Relaxed crystal structures

CaC2O4 (Pmna), relaxed in r2SCAN:
{"group": "Pmna", "cell": {"a": 7.375, "b": 6.198, "c": 9.56}, "sites": [["Ca", "4h", 0, 0.0911, 0.1797], ["C", "4e", 0.3943, 0, 0], ["C", "4h", 0, 0.4335, 0.9307], ["O", "4h", 0, 0.2311, 0.9459], ["O", "4h", 0, 0.4667, 0.182], ["O", "8i", 0.1815, 0.0502, 0.3872]]}

CaCO3 (R3m), relaxed in r2SCAN:
{"group": "R3m", "cell": {"a": 4.959, "c": 7.984}, "sites": [["Ca", "3a", 0, 0, 0], ["C", "3a", 0, 0, 0.4483], ["O", "9b", 0.1491, -0.1491, 0.4434]]}

CO2 (I-42d), relaxed in r2SCAN:
{"group": "I-42d", "cell": {"a": 3.91, "c": 5.935}, "sites": [["C", "4a", 0, 0, 0], ["O", "8d", 0.1674, 0.25, 0.125]]}

Ca3O(CO4) (I4/mcm), relaxed in r2SCAN:
{"group": "I4/mcm", "cell": {"a": 6.405, "c": 9.619}, "sites": [["Ca", "4a", 0, 0, 0.25], ["Ca", "8h", 0.6812, 0.1812, 0], ["C", "4b", 0, 0.5, 0.25], ["O", "4c", 0, 0, 0], ["O", "16l", 0.1238, 0.6238, 0.1629]]}

Ca3O(CO4) (Cmcm), relaxed in r2SCAN:
{"group": "Cmcm", "cell": {"a": 6.69, "b": 6.362, "c": 9.631}, "sites": [["Ca", "8d", 0.25, 0.25, 0], ["Ca", "4c", 0, 0.0373, 0.25], ["C", "4c", 0, 0.5495, 0.25], ["O", "4a", 0, 0, 0], ["O", "8g", 0.1706, 0.6836, 0.25], ["O", "8f", 0, 0.4277, 0.1308]]}

Ca3O(CO4) (Pnma), relaxed in r2SCAN:
{"group": "Pnma", "cell": {"a": 9.127, "b": 6.83, "c": 6.443}, "sites": [["Ca", "8d", 0.185, 0.0197, 0.0758], ["Ca", "4c", 0.0198, 0.25, 0.6249], ["C", "4c", 0.9133, 0.25, 0.2021], ["O", "4c", 0.2682, 0.25, 0.8143], ["O", "8d", 0.9488, 0.0815, 0.3109], ["O", "4c", 0.7589, 0.25, 0.1625], ["O", "4c", 0.9886, 0.25, 1.013]]}

Ca4O2(CO4) (P-3), relaxed in r2SCAN:
{"group": "P-3", "cell": {"a": 7.099, "c": 6.664}, "sites": [["Ca", "2d", "1/3", "2/3", 0.1146], ["Ca", "6g", 0.781, 0.1083, 0.2388], ["C", "2d", "1/3", "2/3", 0.4744], ["O", "1a", 0, 0, 0], ["O", "3e", 0.5, 0, 0], ["O", "2d", "1/3", "2/3", 0.6816], ["O", "6g", 0.2193, 0.7716, 0.4049]]}

Ca2CO4 (Pnma), relaxed in r2SCAN:
{"group": "Pnma", "cell": {"a": 6.436, "b": 5.083, "c": 8.935}, "sites": [["Ca", "4c", 0.0011, 0.25, 0.1883], ["Ca", "4c", 0.3466, 0.25, 0.9162], ["C", "4c", 0.2749, 0.25, 0.5829], ["O", "4c", 0.186, 0.25, 0.4364], ["O", "4c", 0.4887, 0.25, 0.5789], ["O", "8d", 0.2019, 0.0252, 0.6552]]}
